Relaxed structures from a DFT study of the Σ65 (810)[001] symmetric tilt grain boundary in fcc Cu

They can include metastable forms and reference structures, such as a clean host or a free molecule. Learned potentials proposed many of the starting structures, and made any amorphous part.

One form of the boundary (Cu208), relaxed in r2SCAN:
208
Lattice="7.1513 0 0 1.7878 14.4139 0 0 0 23.2081" pbc="T T T"
Cu 1.787 11.452 0.013
Cu 5.364 11.478 0.075
Cu 3.568 9.698 0.226
Cu 7.159 9.699 0.223
Cu 1.783 8.031 0.378
Cu 5.368 8.017 0.357
Cu 3.571 6.397 0.52
Cu 7.156 6.383 0.499
Cu 1.781 4.715 0.654
Cu 5.371 4.716 0.651
Cu 3.575 2.936 0.803
Cu 7.152 2.962 0.864
Cu 1.769 1.088 1.095
Cu 5.383 1.088 1.093
Cu 1.787 13.577 1.441
Cu 5.365 13.618 1.376
Cu 3.482 11.684 1.761
Cu 7.244 11.685 1.761
Cu 5.364 9.883 2.02
Cu 1.786 9.894 2.124
Cu 3.572 8.228 2.303
Cu 7.153 8.222 2.298
Cu 1.789 6.59 2.443
Cu 5.362 6.572 2.42
Cu 3.57 4.881 2.496
Cu 7.157 4.89 2.509
Cu 1.797 3.146 2.592
Cu 5.355 3.148 2.59
Cu 3.578 1.343 2.737
Cu 7.15 1.346 2.747
Cu 3.589 13.846 3.022
Cu 7.139 13.846 3.025
Cu 5.363 11.996 3.202
Cu 1.786 11.868 3.657
Cu 3.694 10.136 3.889
Cu 7.031 10.131 3.889
Cu 5.361 5 4.346
Cu 3.534 6.714 4.316
Cu 7.191 6.717 4.316
Cu 5.361 8.372 4.251
Cu 3.578 3.284 4.4
Cu 7.148 3.285 4.399
Cu 1.788 4.987 4.368
Cu 1.789 8.592 4.412
Cu 1.79 1.546 4.451
Cu 5.362 1.55 4.455
Cu 1.789 14.175 4.569
Cu 5.364 14.179 4.632
Cu 3.899 12.266 5.017
Cu 6.825 12.261 5.018
Cu 3.586 1.632 6.241
Cu 7.142 1.634 6.241
Cu 1.786 3.308 6.241
Cu 5.365 3.361 6.241
Cu 3.527 5.03 6.241
Cu 7.199 5.033 6.241
Cu 5.362 6.58 6.241
Cu 1.787 6.791 6.241
Cu 3.75 8.291 6.241
Cu 6.975 8.291 6.241
Cu 5.365 10.34 6.241
Cu 2.926 10.399 6.241
Cu 7.806 10.396 6.241
Cu 1.787 12.493 6.241
Cu 3.557 14.325 6.241
Cu 7.171 14.318 6.241
Cu 3.899 12.266 7.464
Cu 6.825 12.261 7.463
Cu 5.364 14.179 7.849
Cu 1.789 14.175 7.912
Cu 1.79 1.546 8.031
Cu 5.362 1.55 8.026
Cu 3.578 3.284 8.081
Cu 7.148 3.285 8.083
Cu 1.788 4.987 8.113
Cu 5.361 5 8.136
Cu 1.789 8.592 8.069
Cu 3.534 6.714 8.165
Cu 7.191 6.717 8.165
Cu 5.361 8.372 8.23
Cu 3.694 10.136 8.593
Cu 7.031 10.131 8.592
Cu 1.786 11.868 8.824
Cu 5.363 11.996 9.279
Cu 3.589 13.846 9.459
Cu 7.139 13.846 9.456
Cu 3.578 1.343 9.744
Cu 7.15 1.346 9.734
Cu 1.797 3.146 9.889
Cu 5.355 3.148 9.892
Cu 3.57 4.881 9.985
Cu 7.157 4.89 9.973
Cu 1.789 6.59 10.039
Cu 5.362 6.572 10.062
Cu 3.572 8.228 10.178
Cu 7.153 8.222 10.183
Cu 1.786 9.894 10.357
Cu 5.364 9.883 10.462
Cu 3.482 11.684 10.721
Cu 7.244 11.685 10.721
Cu 1.787 13.577 11.04
Cu 5.365 13.618 11.106
Cu 1.769 1.088 11.386
Cu 5.383 1.088 11.389
Cu 7.152 2.962 11.617
Cu 3.575 2.936 11.679
Cu 1.781 4.715 11.827
Cu 5.371 4.716 11.83
Cu 3.571 6.397 11.961
Cu 7.156 6.383 11.982
Cu 1.783 8.031 12.103
Cu 5.368 8.017 12.124
Cu 3.568 9.698 12.255
Cu 7.159 9.699 12.259
Cu 5.364 11.478 12.407
Cu 1.787 11.452 12.468
Cu 3.557 13.326 12.697
Cu 7.17 13.326 12.7
Cu 3.574 0.796 12.98
Cu 7.152 0.837 13.045
Cu 1.695 2.729 13.365
Cu 5.457 2.73 13.365
Cu 3.575 4.531 13.624
Cu 7.153 4.52 13.728
Cu 1.786 6.191 13.902
Cu 5.367 6.186 13.907
Cu 3.577 7.842 14.024
Cu 7.15 7.824 14.047
Cu 1.782 9.524 14.113
Cu 5.369 9.533 14.1
Cu 3.584 11.266 14.194
Cu 7.142 11.268 14.196
Cu 5.361 13.071 14.341
Cu 1.789 13.068 14.351
Cu 1.8 0.568 14.629
Cu 5.35 0.568 14.626
Cu 3.576 2.418 14.806
Cu 7.153 2.546 15.261
Cu 1.908 4.283 15.493
Cu 5.245 4.278 15.493
Cu 3.578 6.042 15.855
Cu 1.748 7.697 15.92
Cu 5.405 7.7 15.92
Cu 3.578 9.414 15.95
Cu 7.151 5.822 16.017
Cu 7.151 9.427 15.972
Cu 1.791 11.129 16.003
Cu 5.361 11.13 16.004
Cu 3.577 12.864 16.059
Cu 7.149 12.868 16.055
Cu 3.575 0.235 16.236
Cu 7.15 0.239 16.173
Cu 5.04 2.148 16.621
Cu 2.114 2.153 16.622
Cu 1.768 0.096 17.845
Cu 5.383 0.089 17.845
Cu 7.152 1.921 17.845
Cu 1.133 4.018 17.845
Cu 6.013 4.015 17.845
Cu 3.574 4.073 17.845
Cu 1.964 6.123 17.845
Cu 5.189 6.123 17.845
Cu 7.152 7.623 17.845
Cu 3.577 7.833 17.845
Cu 1.741 9.381 17.845
Cu 5.412 9.384 17.845
Cu 3.574 11.052 17.845
Cu 7.153 11.106 17.845
Cu 1.797 12.779 17.845
Cu 5.354 12.781 17.845
Cu 5.04 2.148 19.068
Cu 2.114 2.153 19.067
Cu 3.575 0.235 19.453
Cu 7.15 0.239 19.516
Cu 3.577 12.864 19.63
Cu 7.149 12.868 19.635
Cu 7.151 5.822 19.673
Cu 3.578 9.414 19.74
Cu 7.151 9.427 19.717
Cu 1.791 11.129 19.687
Cu 5.361 11.13 19.685
Cu 3.578 6.042 19.834
Cu 1.748 7.697 19.769
Cu 5.405 7.7 19.769
Cu 1.908 4.283 20.196
Cu 5.245 4.278 20.197
Cu 7.153 2.546 20.428
Cu 3.576 2.418 20.883
Cu 1.8 0.568 21.061
Cu 5.35 0.568 21.063
Cu 1.789 13.068 21.338
Cu 5.361 13.071 21.348
Cu 3.584 11.266 21.496
Cu 7.142 11.268 21.493
Cu 7.15 7.824 21.643
Cu 1.782 9.524 21.577
Cu 5.369 9.533 21.589
Cu 3.577 7.842 21.666
Cu 1.786 6.191 21.787
Cu 5.367 6.186 21.782
Cu 7.153 4.52 21.961
Cu 3.575 4.531 22.066
Cu 1.695 2.729 22.325
Cu 5.457 2.73 22.325
Cu 7.152 0.837 22.644
Cu 3.574 0.796 22.71
Cu 3.557 13.326 22.993
Cu 7.17 13.326 22.99

The cleaved cell (Cu102), relaxed in r2SCAN:
102
Lattice="3.5757 0 0 -1.7878 14.4139 0 0 0 35.8922" pbc="T T F"
Cu 0.001 14.388 6.829
Cu 0.001 1.68 7.016
Cu 1.789 3.415 7.191
Cu 0.001 5.171 7.369
Cu 1.789 6.949 7.56
Cu 0.001 8.734 7.773
Cu 1.789 10.52 8.003
Cu 0.001 12.289 8.201
Cu 1.789 14.034 8.441
Cu 1.789 1.454 8.735
Cu 0.001 3.238 8.93
Cu 1.789 4.997 9.1
Cu 0.001 6.753 9.278
Cu 1.789 8.518 9.482
Cu 0.001 10.293 9.709
Cu 1.789 12.066 9.96
Cu 0.001 13.851 10.231
Cu 0.001 1.235 10.481
Cu 1.789 3.033 10.704
Cu 0.001 4.805 10.902
Cu 1.789 6.547 11.082
Cu 0.001 8.279 11.276
Cu 1.789 10.021 11.493
Cu 0.001 11.795 11.724
Cu 1.789 13.609 11.97
Cu 1.789 1.03 12.226
Cu 0.001 2.85 12.475
Cu 1.789 4.621 12.705
Cu 0.001 6.341 12.912
Cu 1.789 8.031 13.105
Cu 0.001 9.751 13.282
Cu 1.789 11.538 13.466
Cu 0.001 13.373 13.677
Cu 0.001 0.825 13.925
Cu 1.789 2.676 14.23
Cu 0.001 4.451 14.532
Cu 1.789 6.121 14.789
Cu 0.001 7.785 14.978
Cu 1.789 9.508 15.09
Cu 0.001 11.289 15.19
Cu 1.789 13.142 15.35
Cu 1.789 0.597 15.583
Cu 0.001 2.485 15.929
Cu 1.789 4.259 16.435
Cu 0.001 5.857 16.779
Cu 1.789 7.568 16.866
Cu 0.001 9.335 16.912
Cu 1.789 11.114 16.946
Cu 0.001 12.907 17.001
Cu 0.001 0.402 17.207
Cu 1.789 2.198 17.539
Cu 0.001 3.789 18.592
Cu 1.789 0.139 18.721
Cu 1.789 5.63 18.717
Cu 0.001 7.475 18.716
Cu 1.789 9.276 18.715
Cu 0.001 11.054 18.717
Cu 1.789 12.82 18.72
Cu 1.789 2.239 19.864
Cu 0.001 0.417 20.228
Cu 0.001 12.909 20.442
Cu 0.001 9.337 20.523
Cu 1.789 11.115 20.49
Cu 1.789 7.571 20.568
Cu 0.001 5.859 20.656
Cu 1.789 4.269 21.027
Cu 0.001 2.505 21.485
Cu 1.789 0.617 21.831
Cu 1.789 13.142 22.083
Cu 0.001 11.284 22.244
Cu 1.789 9.508 22.347
Cu 0.001 7.794 22.461
Cu 1.789 6.143 22.645
Cu 0.001 4.474 22.889
Cu 1.789 2.695 23.182
Cu 0.001 0.836 23.478
Cu 0.001 13.377 23.74
Cu 1.789 11.531 23.969
Cu 0.001 9.751 24.166
Cu 1.789 8.041 24.346
Cu 0.001 6.354 24.535
Cu 1.789 4.638 24.724
Cu 0.001 2.874 24.931
Cu 1.789 1.055 25.171
Cu 1.789 13.621 25.433
Cu 0.001 11.805 25.705
Cu 1.789 10.035 25.968
Cu 0.001 8.296 26.188
Cu 1.789 6.553 26.369
Cu 0.001 4.807 26.54
Cu 1.789 3.049 26.713
Cu 0.001 1.271 26.907
Cu 0.001 13.881 27.142
Cu 1.789 12.028 27.475
Cu 0.001 10.276 27.734
Cu 1.789 8.502 27.913
Cu 0.001 6.731 28.106
Cu 1.789 4.969 28.279
Cu 0.001 3.213 28.448
Cu 1.789 1.467 28.635
Cu 1.789 14.14 28.84
Cu 0.001 12.425 29.064
